Relaxed structures: amorphous Al0.9La0.1O0.91N0.39 on GaN

The learned potential PET-MAD made the insulator by melting and quenching. DFT then relaxed each cell, the stacks only partly.

A periodic stack with two interfaces, and hydrogen caps where the channel is cut (Al54Ga120H18La6N146O60), relaxed in r2SCAN:
404
Lattice="9.5674 5.5237 0 -9.5674 5.5237 0 0 0 47.5354" pbc="T T T"
Ga -1.609 2.816 0.04
Ga 1.519 2.858 0.001
Ga -0.015 5.624 0.002
Ga 6.416 5.593 0.097
Ga -4.784 8.278 0.086
Ga -1.632 8.361 0.057
Ga 0.026 0.022 0.198
N -4.796 4.665 0.579
N -1.607 4.666 0.591
N 1.578 4.699 0.621
N -3.182 7.348 0.643
N 3.205 7.359 0.58
N 0.015 7.469 0.592
N -3.188 1.902 0.689
N -0.03 1.89 0.699
N 3.131 1.947 0.678
N -7.93 4.601 0.653
N 4.847 4.607 0.661
N 7.984 4.63 0.726
Ga -4.782 4.617 2.55
Ga 3.186 7.365 2.55
Ga -3.19 1.853 2.617
Ga -0.003 1.855 2.625
Ga 3.176 1.852 2.604
Ga -1.602 4.617 2.569
Ga 1.594 4.618 2.577
Ga 4.789 4.603 2.603
Ga 7.971 4.601 2.644
Ga -3.188 7.352 2.591
Ga 0.011 7.387 2.564
Ga 1.612 10.114 2.591
N 0 0 3.237
N -4.784 2.762 3.237
N -1.595 2.762 3.237
N 1.595 2.762 3.237
N 4.784 2.762 3.237
N -6.378 5.524 3.237
N -3.189 5.524 3.237
N 0 5.524 3.237
N 3.189 5.524 3.237
N 6.378 5.524 3.237
N -1.595 8.286 3.237
N 1.595 8.286 3.237
Ga 0 0 5.194
Ga -4.784 2.762 5.194
Ga -1.595 2.762 5.194
Ga 1.595 2.762 5.194
Ga 4.784 2.762 5.194
Ga -6.378 5.524 5.194
Ga -3.189 5.524 5.194
Ga 0 5.524 5.194
Ga 3.189 5.524 5.194
Ga 6.378 5.524 5.194
Ga -1.595 8.286 5.194
Ga 1.595 8.286 5.194
N -3.189 1.841 5.835
N 0 1.841 5.835
N 3.189 1.841 5.835
N -7.973 4.603 5.835
N -4.784 4.603 5.835
N -1.595 4.603 5.835
N 1.595 4.603 5.835
N 4.784 4.603 5.835
N 7.973 4.603 5.835
N -3.189 7.365 5.835
N 0 7.365 5.835
N 3.189 7.365 5.835
Ga -3.189 1.841 7.791
Ga 0 1.841 7.791
Ga 3.189 1.841 7.791
Ga -7.973 4.603 7.791
Ga -4.784 4.603 7.791
Ga -1.595 4.603 7.791
Ga 1.595 4.603 7.791
Ga 4.784 4.603 7.791
Ga 7.973 4.603 7.791
Ga -3.189 7.365 7.791
Ga 0 7.365 7.791
Ga 3.189 7.365 7.791
N 0 0 8.432
N -4.784 2.762 8.432
N -1.595 2.762 8.432
N 1.595 2.762 8.432
N 4.784 2.762 8.432
N -6.378 5.524 8.432
N -3.189 5.524 8.432
N 0 5.524 8.432
N 3.189 5.524 8.432
N 6.378 5.524 8.432
N -1.595 8.286 8.432
N 1.595 8.286 8.432
Ga 0 0 10.389
Ga -4.784 2.762 10.389
Ga -1.595 2.762 10.389
Ga 1.595 2.762 10.389
Ga 4.784 2.762 10.389
Ga -6.378 5.524 10.389
Ga -3.189 5.524 10.389
Ga 0 5.524 10.389
Ga 3.189 5.524 10.389
Ga 6.378 5.524 10.389
Ga -1.595 8.286 10.389
Ga 1.595 8.286 10.389
N -3.189 1.841 11.029
N 0 1.841 11.029
N 3.189 1.841 11.029
N -7.973 4.603 11.029
N -4.784 4.603 11.029
N -1.595 4.603 11.029
N 1.595 4.603 11.029
N 4.784 4.603 11.029
N 7.973 4.603 11.029
N -3.189 7.365 11.029
N 0 7.365 11.029
N 3.189 7.365 11.029
H -3.189 1.841 12.049
H 0 1.841 12.049
H 3.189 1.841 12.049
H -7.973 4.603 12.049
H -1.595 4.603 12.049
H 4.784 4.603 12.049
H -3.189 7.365 12.049
H 0 7.365 12.049
H 3.189 7.365 12.049
H -3.189 1.841 16.009
H 0 1.841 16.009
H 3.189 1.841 16.009
H -7.973 4.603 16.009
H -1.595 4.603 16.009
H 4.784 4.603 16.009
H -3.189 7.365 16.009
H 0 7.365 16.009
H 3.189 7.365 16.009
N -3.189 1.841 17.029
N 0 1.841 17.029
N 3.189 1.841 17.029
N -7.973 4.603 17.029
N -4.784 4.603 17.029
N -1.595 4.603 17.029
N 1.595 4.603 17.029
N 4.784 4.603 17.029
N 7.973 4.603 17.029
N -3.189 7.365 17.029
N 0 7.365 17.029
N 3.189 7.365 17.029
Ga 0 0 17.669
Ga -4.784 2.762 17.669
Ga -1.595 2.762 17.669
Ga 1.595 2.762 17.669
Ga 4.784 2.762 17.669
Ga -6.378 5.524 17.669
Ga -3.189 5.524 17.669
Ga 0 5.524 17.669
Ga 3.189 5.524 17.669
Ga 6.378 5.524 17.669
Ga -1.595 8.286 17.669
Ga 1.595 8.286 17.669
N 0 0 19.626
N -4.784 2.762 19.626
N -1.595 2.762 19.626
N 1.595 2.762 19.626
N 4.784 2.762 19.626
N -6.378 5.524 19.626
N -3.189 5.524 19.626
N 0 5.524 19.626
N 3.189 5.524 19.626
N 6.378 5.524 19.626
N -1.595 8.286 19.626
N 1.595 8.286 19.626
Ga -3.189 1.841 20.266
Ga 0 1.841 20.266
Ga 3.189 1.841 20.266
Ga -7.973 4.603 20.266
Ga -4.784 4.603 20.266
Ga -1.595 4.603 20.266
Ga 1.595 4.603 20.266
Ga 4.784 4.603 20.266
Ga 7.973 4.603 20.266
Ga -3.189 7.365 20.266
Ga 0 7.365 20.266
Ga 3.189 7.365 20.266
N -3.189 1.841 22.223
N 0 1.841 22.223
N 3.189 1.841 22.223
N -7.973 4.603 22.223
N -4.784 4.603 22.223
N -1.595 4.603 22.223
N 1.595 4.603 22.223
N 4.784 4.603 22.223
N 7.973 4.603 22.223
N -3.189 7.365 22.223
N 0 7.365 22.223
N 3.189 7.365 22.223
Ga 0 0 22.863
Ga -4.784 2.762 22.863
Ga -1.595 2.762 22.863
Ga 1.595 2.762 22.863
Ga 4.784 2.762 22.863
Ga -6.378 5.524 22.863
Ga -3.189 5.524 22.863
Ga 0 5.524 22.863
Ga 3.189 5.524 22.863
Ga 6.378 5.524 22.863
Ga -1.595 8.286 22.863
Ga 1.595 8.286 22.863
N 0 0 24.82
N -4.784 2.762 24.82
N -1.595 2.762 24.82
N 1.595 2.762 24.82
N 4.784 2.762 24.82
N -6.378 5.524 24.82
N -3.189 5.524 24.82
N 0 5.524 24.82
N 3.189 5.524 24.82
N 6.378 5.524 24.82
N -1.595 8.286 24.82
N 1.595 8.286 24.82
Ga 4.775 4.619 25.448
Ga 7.964 4.601 25.438
Ga 6.372 7.36 25.426
Ga 0.012 1.846 25.477
Ga -4.779 4.606 25.48
Ga -1.596 4.618 25.49
Ga 1.601 4.594 25.498
Ga -3.179 7.343 25.465
Ga 0.001 7.349 25.47
Ga -6.38 7.352 25.473
Ga 3.18 7.357 25.454
Ga 1.595 10.117 25.461
N 1.626 4.514 27.438
N -4.796 4.563 27.436
N -1.602 4.598 27.432
N 4.767 4.612 27.368
N -3.164 7.293 27.421
N -0.017 7.287 27.416
N 3.155 7.336 27.388
N 6.355 7.348 27.361
N -1.621 10.103 27.367
N 1.571 10.083 27.411
N 0.032 1.826 27.483
N -6.336 7.285 27.459
Ga 4.744 8.233 27.933
Ga -4.727 8.284 27.894
Ga -1.611 2.765 27.952
Ga 6.353 5.519 28.034
Ga -1.586 8.24 27.976
Ga -0.02 11.001 27.986
Ga 1.669 2.705 28.147
Ga -6.389 5.424 28.083
Ga 0.015 5.425 28.143
Ga 1.555 8.213 28.066
Ga 3.169 5.494 28.163
Ga -3.197 5.482 28.274
O 5.132 3.08 29.722
O -1.899 2.546 29.783
O 0.298 5.245 29.919
O -1.576 8.539 29.868
O -0.222 10.903 29.87
O 2.18 2.333 30.03
O -6.643 4.987 29.964
N 3.168 5.649 30.027
N 6.389 5.594 29.977
O 4.675 8.113 29.993
N 1.435 8.15 29.983
N -3.33 5.186 30.091
Al -1.581 0.939 30.535
Al -3.27 3.455 30.49
Al 6.535 3.822 30.475
Al -0.032 9.184 30.565
Al 1.489 6.293 30.682
Al 4.737 6.286 30.695
Al 3.035 8.852 30.652
Al 3.747 2.946 30.755
Al -7.034 6.245 31.167
O -5.443 6.895 31.456
N -1.132 1.381 32.179
O -3.455 3.299 32.238
La 1.024 3.33 32.16
O 3.482 3.838 32.188
O -3.18 9.205 32.231
La -3.727 5.757 32.318
O 4.95 6.175 32.429
O 2.939 8.722 32.374
N -0.142 9.326 32.391
N 1.069 6.395 32.486
N -7.958 6.417 32.655
O -1.017 4.221 32.865
O -1.836 6.904 32.9
Al -0.032 0.138 32.958
Al -1.951 2.726 33.041
Al 4.896 4.506 32.988
Al 1.352 8.16 33.011
Al -1.71 8.64 33.158
Al -0.465 5.837 33.292
O 1.608 3.079 34.386
La 4.868 7.671 34.48
Al 1.608 1.253 34.631
O -2.43 2.304 34.643
N 4.795 4.187 34.723
N 0.015 0.255 34.81
O 1.211 8.391 34.771
Al 3.267 3.261 35.045
O -6.169 6.921 34.974
N -1.702 8.771 34.995
O -0.65 5.827 35.053
O -4.662 4.219 35.494
Al -0.068 9.62 35.475
Al -1.82 7.047 35.684
Al 6.131 3.545 35.796
Al -5.154 5.874 35.976
N -3.668 7.044 36.139
Al 1.671 8 36.463
La -1.357 1.623 36.577
O 2.809 4.062 36.6
O 3.392 7.588 36.582
O 1.419 1.46 36.703
Al -0.128 5.43 36.755
O 6.542 4.685 37.041
O 1.393 6.293 37.026
O 5.817 7.433 36.983
O -0.034 3.729 37.164
N 0.725 9.405 37.179
Al -4.888 3.438 37.337
O -6.126 5.106 37.315
Al 3.062 5.76 37.272
Al 1.587 3.066 37.408
N -1.255 6.664 37.424
Al -7.879 5.453 37.705
Al -3.011 6.348 37.784
Al 5.76 5.915 38.035
O -3.486 4.676 38.108
N 4.076 5.53 38.758
O 7.2 6.289 38.979
La -0.927 8.458 38.992
O -5.141 3.075 39.141
O 2.094 3.229 39.105
O -3.203 7.457 39.071
N -8.568 6.075 39.29
Al -3.868 4.143 39.745
Al 3.421 4.212 39.941
Al 1.008 2.241 40.141
Al 6.965 6.71 40.61
O -2.868 3.016 40.715
Al -3.659 7.372 40.718
O -0.047 3.725 40.84
Al -7.987 5.25 40.808
N 0.242 7.149 40.8
O -4.067 5.521 40.913
La 3.445 7.32 40.915
N 4.476 3.052 41.046
O -6.576 4.342 41.223
N 2.479 5.133 41.251
Al 0.613 5.42 41.34
O 5.696 5.836 41.425
O 1.888 1.5 41.523
O -1.111 1.419 41.566
N -2.399 8.486 41.555
O 0.17 9.975 41.668
Al -1.449 3.186 41.797
Al 5.806 4.139 41.939
Al -0.637 8.264 41.995
Al 3.375 2.213 42.236
Al -5.224 4.883 42.212
Al -0.152 0.395 42.722
Al 2.338 4.875 43.063
O -5.253 6.443 43.125
N -4.896 3.523 43.345
O -1.929 3.799 43.397
N 0.558 5.086 43.364
O -8.15 5.665 43.628
O 2.702 6.692 43.613
N 2.852 3.172 43.695
O -0.606 7.583 43.69
O 5.583 4.152 43.784
O 8.129 5.338 43.781
O -0.059 2.006 43.867
Al 0.917 6.768 44.317
Al -0.299 3.758 44.439
Al -3.427 3.755 44.51
Al 3.587 8.055 44.501
Al 1.724 1.819 44.556
Al 7.067 4.33 44.727
Al 4.142 3.836 44.814
Al -4.975 6.38 44.919
Al -1.72 6.803 44.931
Al -1.204 1.081 45.097
Al -7.983 4.745 45.101
N -3.248 5.61 45.333
N 1.831 8.419 45.391
N -6.623 5.923 45.639
O -4.593 2.753 45.695
O -1.662 2.797 45.677
O 3.551 5.172 45.73
O -0.284 5.971 45.69
O -2.011 8.419 45.704
O 1.077 3.046 45.752
O -4.815 8.01 45.758
O 0.126 0.086 45.891
O 6.912 5.696 45.857
Ga -3.207 5.545 47.369
Ga 1.655 8.312 47.36
Ga -4.771 2.79 47.53
Ga 3.248 5.5 47.487
Ga -6.415 5.644 47.506

A periodic stack with two interfaces, and hydrogen caps where the channel is cut (Al54Ga120H18La6N146O60), relaxed in r2SCAN:
404
Lattice="9.5674 5.5237 0 -9.5674 5.5237 0 0 0 47.9258" pbc="T T T"
Ga -1.631 2.738 0.062
Ga 1.564 2.719 0.092
Ga 4.725 2.732 0.108
Ga 6.353 5.511 0.052
Ga 3.114 5.55 0.14
Ga -1.619 8.307 0.108
N -4.783 4.613 0.554
N -1.616 4.604 0.584
N 1.523 4.582 0.648
N -3.224 7.344 0.621
N 1.578 10.088 0.572
N -0.035 1.803 0.665
N 4.724 4.593 0.684
N 7.942 4.599 0.704
N -6.417 7.309 0.681
N -0.022 7.353 0.661
N 3.187 7.393 0.653
N 6.351 7.357 0.682
Ga -4.781 4.607 2.531
Ga 1.593 10.123 2.541
Ga -0.01 1.829 2.594
Ga -1.6 4.608 2.559
Ga 1.577 4.6 2.605
Ga 4.781 4.604 2.618
Ga 7.974 4.61 2.615
Ga -6.385 7.349 2.61
Ga -3.193 7.354 2.583
Ga 0.006 7.365 2.595
Ga 3.194 7.384 2.589
Ga 6.37 7.367 2.6
N 0 0 3.237
N -4.784 2.762 3.237
N -1.595 2.762 3.237
N 1.595 2.762 3.237
N 4.784 2.762 3.237
N -6.378 5.524 3.237
N -3.189 5.524 3.237
N 0 5.524 3.237
N 3.189 5.524 3.237
N 6.378 5.524 3.237
N -1.595 8.286 3.237
N 1.595 8.286 3.237
Ga 0 0 5.194
Ga -4.784 2.762 5.194
Ga -1.595 2.762 5.194
Ga 1.595 2.762 5.194
Ga 4.784 2.762 5.194
Ga -6.378 5.524 5.194
Ga -3.189 5.524 5.194
Ga 0 5.524 5.194
Ga 3.189 5.524 5.194
Ga 6.378 5.524 5.194
Ga -1.595 8.286 5.194
Ga 1.595 8.286 5.194
N -3.189 1.841 5.835
N 0 1.841 5.835
N 3.189 1.841 5.835
N -7.973 4.603 5.835
N -4.784 4.603 5.835
N -1.595 4.603 5.835
N 1.595 4.603 5.835
N 4.784 4.603 5.835
N 7.973 4.603 5.835
N -3.189 7.365 5.835
N 0 7.365 5.835
N 3.189 7.365 5.835
Ga -3.189 1.841 7.792
Ga 0 1.841 7.792
Ga 3.189 1.841 7.792
Ga -7.973 4.603 7.792
Ga -4.784 4.603 7.792
Ga -1.595 4.603 7.792
Ga 1.595 4.603 7.792
Ga 4.784 4.603 7.792
Ga 7.973 4.603 7.792
Ga -3.189 7.365 7.792
Ga 0 7.365 7.792
Ga 3.189 7.365 7.792
N 0 0 8.432
N -4.784 2.762 8.432
N -1.595 2.762 8.432
N 1.595 2.762 8.432
N 4.784 2.762 8.432
N -6.378 5.524 8.432
N -3.189 5.524 8.432
N 0 5.524 8.432
N 3.189 5.524 8.432
N 6.378 5.524 8.432
N -1.595 8.286 8.432
N 1.595 8.286 8.432
Ga 0 0 10.389
Ga -4.784 2.762 10.389
Ga -1.595 2.762 10.389
Ga 1.595 2.762 10.389
Ga 4.784 2.762 10.389
Ga -6.378 5.524 10.389
Ga -3.189 5.524 10.389
Ga 0 5.524 10.389
Ga 3.189 5.524 10.389
Ga 6.378 5.524 10.389
Ga -1.595 8.286 10.389
Ga 1.595 8.286 10.389
N -3.189 1.841 11.029
N 0 1.841 11.029
N 3.189 1.841 11.029
N -7.973 4.603 11.029
N -4.784 4.603 11.029
N -1.595 4.603 11.029
N 1.595 4.603 11.029
N 4.784 4.603 11.029
N 7.973 4.603 11.029
N -3.189 7.365 11.029
N 0 7.365 11.029
N 3.189 7.365 11.029
H -3.189 1.841 12.049
H 0 1.841 12.049
H 3.189 1.841 12.049
H -7.973 4.603 12.049
H -1.595 4.603 12.049
H 4.784 4.603 12.049
H -3.189 7.365 12.049
H 0 7.365 12.049
H 3.189 7.365 12.049
H -3.189 1.841 16.009
H 0 1.841 16.009
H 3.189 1.841 16.009
H -7.973 4.603 16.009
H -1.595 4.603 16.009
H 4.784 4.603 16.009
H -3.189 7.365 16.009
H 0 7.365 16.009
H 3.189 7.365 16.009
N -3.189 1.841 17.029
N 0 1.841 17.029
N 3.189 1.841 17.029
N -7.973 4.603 17.029
N -4.784 4.603 17.029
N -1.595 4.603 17.029
N 1.595 4.603 17.029
N 4.784 4.603 17.029
N 7.973 4.603 17.029
N -3.189 7.365 17.029
N 0 7.365 17.029
N 3.189 7.365 17.029
Ga 0 0 17.669
Ga -4.784 2.762 17.669
Ga -1.595 2.762 17.669
Ga 1.595 2.762 17.669
Ga 4.784 2.762 17.669
Ga -6.378 5.524 17.669
Ga -3.189 5.524 17.669
Ga 0 5.524 17.669
Ga 3.189 5.524 17.669
Ga 6.378 5.524 17.669
Ga -1.595 8.286 17.669
Ga 1.595 8.286 17.669
N 0 0 19.626
N -4.784 2.762 19.626
N -1.595 2.762 19.626
N 1.595 2.762 19.626
N 4.784 2.762 19.626
N -6.378 5.524 19.626
N -3.189 5.524 19.626
N 0 5.524 19.626
N 3.189 5.524 19.626
N 6.378 5.524 19.626
N -1.595 8.286 19.626
N 1.595 8.286 19.626
Ga -3.189 1.841 20.266
Ga 0 1.841 20.266
Ga 3.189 1.841 20.266
Ga -7.973 4.603 20.266
Ga -4.784 4.603 20.266
Ga -1.595 4.603 20.266
Ga 1.595 4.603 20.266
Ga 4.784 4.603 20.266
Ga 7.973 4.603 20.266
Ga -3.189 7.365 20.266
Ga 0 7.365 20.266
Ga 3.189 7.365 20.266
N -3.189 1.841 22.223
N 0 1.841 22.223
N 3.189 1.841 22.223
N -7.973 4.603 22.223
N -4.784 4.603 22.223
N -1.595 4.603 22.223
N 1.595 4.603 22.223
N 4.784 4.603 22.223
N 7.973 4.603 22.223
N -3.189 7.365 22.223
N 0 7.365 22.223
N 3.189 7.365 22.223
Ga 0 0 22.863
Ga -4.784 2.762 22.863
Ga -1.595 2.762 22.863
Ga 1.595 2.762 22.863
Ga 4.784 2.762 22.863
Ga -6.378 5.524 22.863
Ga -3.189 5.524 22.863
Ga 0 5.524 22.863
Ga 3.189 5.524 22.863
Ga 6.378 5.524 22.863
Ga -1.595 8.286 22.863
Ga 1.595 8.286 22.863
N 0 0 24.82
N -4.784 2.762 24.82
N -1.595 2.762 24.82
N 1.595 2.762 24.82
N 4.784 2.762 24.82
N -6.378 5.524 24.82
N -3.189 5.524 24.82
N 0 5.524 24.82
N 3.189 5.524 24.82
N 6.378 5.524 24.82
N -1.595 8.286 24.82
N 1.595 8.286 24.82
Ga -0.004 1.846 25.45
Ga 1.607 4.606 25.443
Ga 4.782 4.614 25.447
Ga -3.182 7.364 25.449
Ga 0.008 7.373 25.437
Ga -3.191 1.851 25.468
Ga -7.964 4.606 25.491
Ga -4.787 4.596 25.459
Ga -1.592 4.595 25.45
Ga 7.978 4.606 25.481
Ga -6.378 7.359 25.48
Ga 3.193 7.375 25.469
N -3.166 1.859 27.413
N 0.014 1.867 27.379
N -4.763 4.595 27.387
N -1.554 4.593 27.404
N 1.64 4.622 27.395
N 4.8 4.639 27.389
N -3.154 7.377 27.403
N 0.027 7.38 27.376
N 3.212 7.405 27.398
N 3.211 1.853 27.486
N -7.934 4.635 27.451
N -1.561 10.131 27.486
Ga 0.039 5.542 27.916
Ga 1.589 2.779 28.019
Ga 4.823 2.804 27.976
Ga -3.173 5.503 28.002
Ga 6.397 5.55 28.029
Ga -1.539 8.273 28.04
Ga 0.047 0.046 28.072
Ga -1.571 2.745 28.093
Ga -4.769 2.768 28.116
Ga -6.313 5.514 28.126
Ga 3.218 5.594 28.062
Ga 1.616 8.307 28.109
O 5.232 3.04 29.817
O 0.182 0.392 29.866
O 1.324 3.017 29.884
N -3.116 5.51 29.901
O 0.088 5.504 29.887
O 6.159 5.716 29.892
O -1.472 7.888 29.941
N -1.599 2.755 30.05
O -6.018 5.403 29.97
N 3.218 5.566 29.99
N 1.537 8.167 29.969
N -4.758 2.763 30.057
Al -3.132 7.341 30.429
Al -1.564 4.592 30.53
Al 1.699 4.64 30.535
Al 4.806 4.681 30.532
Al -3.196 1.85 30.666
Al 0.027 1.963 30.704
Al -4.598 4.561 30.655
Al 0.096 7.273 30.662
Al 3.138 7.533 30.736
La -7.879 4.898 31.44
O -3.4 7.237 32.103
O 1.642 4.677 32.227
O 4.755 4.658 32.248
N -1.363 4.944 32.225
O 0.574 1.524 32.286
O 2.913 8.307 32.341
O -4.318 4.583 32.406
O 6.315 7.034 32.358
O 0.473 7.094 32.378
Al -2.907 5.575 32.846
Al 0.177 5.348 33.023
Al 6.062 5.484 33.097
O -2.31 9.64 33.223
N 0.875 10.175 33.624
Al -3.273 8.083 33.657
Al 1.318 8.203 33.678
Al 1.033 1.087 34.007
O 2.655 1.793 34.236
La 3.082 4.382 34.21
La -4.82 2.955 34.345
O -2.737 6.502 34.302
Al -0.805 9.7 34.253
O 0.596 4.643 34.57
O -0.312 8.015 34.595
O 5.424 5.862 34.692
O 2.522 7.501 34.785
N 5.067 3.086 34.867
N -2.278 3.924 35.407
Al -5.637 7.204 35.51
N 0.138 1.675 35.569
Al -0.41 3.567 35.561
Al 6.037 4.474 35.753
Al -3.01 5.662 35.862
N -1.624 9.995 35.898
N -4.89 5.563 35.956
Al -0.759 8.173 36.341
Al 8.421 6.164 36.604
Al 2.319 7.524 36.593
O -2.029 6.973 36.792
N 2.953 2.648 37.047
Al -2.707 3.303 37.046
O 2.687 5.815 37.039
O 3.918 8.409 36.959
Al 1.437 1.37 37.165
O 0.25 4.085 37.209
N 0.825 8.39 37.175
O 5.323 4.451 37.289
O -7.288 5.314 37.443
N -2.541 1.612 37.467
Al 2.045 4.251 37.512
Al -5.621 4.65 37.46
O -3.081 4.765 37.853
Al 4.613 3.079 38.125
N -0.02 0.625 38.167
Al 0.87 9.924 38.178
Al -2.45 6.323 38.428
O -4.043 7.148 38.696
La 4.833 6.411 38.764
Al -1.483 1.503 38.999
Al -0.066 4.537 38.983
O 1.684 4.171 39.274
O -5.477 4.593 39.336
N -0.947 6.079 39.401
O 7.216 5.404 39.524
O -1.093 3.206 39.571
N 4.525 4.115 39.647
O 0.259 9.29 39.743
Al -4.897 6.199 40.03
Al 2.985 3.547 40.438
Al -0.441 7.582 40.359
Al 6.122 4.187 40.513
Al -0.989 10.264 40.483
N -3.524 2.694 40.656
Al -2.285 4.117 40.72
N -6.245 7.249 40.698
Al -5.244 3.472 40.853
O -3.438 5.544 40.868
O 3.348 7.501 40.853
N -1.916 8.733 41.111
O -1.059 0.686 41.544
O 0.625 7.119 41.594
O 5.794 5.452 41.683
O 2.573 4.692 41.785
Al 2.225 6.597 41.925
Al 6.743 7.058 41.899
O -5.59 4.684 42.278
Al -6.603 6.394 42.267
N -1.579 4.102 42.451
O -8.06 5.502 42.647
Al -1.668 8.552 42.945
Al -0.116 0.386 43.02
Al -0.139 3.704 43.375
Al 2.821 3.878 43.358
La -3.371 5.183 43.378
Al 5.744 5.296 43.417
N 3.157 2.102 43.63
O -0.472 9.744 43.637
N 6.523 6.926 43.688
O -1.705 6.975 43.734
O 2.284 7.028 43.686
O -0.035 1.985 43.847
O 6.7 3.91 43.929
O 4.182 4.797 44.019
O 1.266 4.503 44.086
La 2.095 9.361 44.321
Al 1.682 6.191 45.172
Al -1.74 9.991 45.326
Al 3.073 1.81 45.403
Al 6.39 7.254 45.438
Al -1.489 6.755 45.453
Al -0.073 1.684 45.601
Al 4.529 4.626 45.73
O -2.845 5.747 45.945
O -4.469 2.741 46.045
N 9.307 5.451 45.961
O -6.381 5.648 45.962
O -0.004 5.879 45.995
O -1.599 2.488 46.117
N 6.206 5.414 46.089
O 1.668 7.898 46.053
O 1.484 2.364 46.177
O 4.3 2.918 46.208
O 3.013 5.452 46.212
O -1.578 8.375 46.167
Ga -6.403 5.488 47.828
Ga -3.201 5.516 47.758
Ga 4.787 8.28 47.836
Ga -0.047 10.983 47.835
Ga -0.031 5.536 47.883
Ga 1.571 8.237 47.859
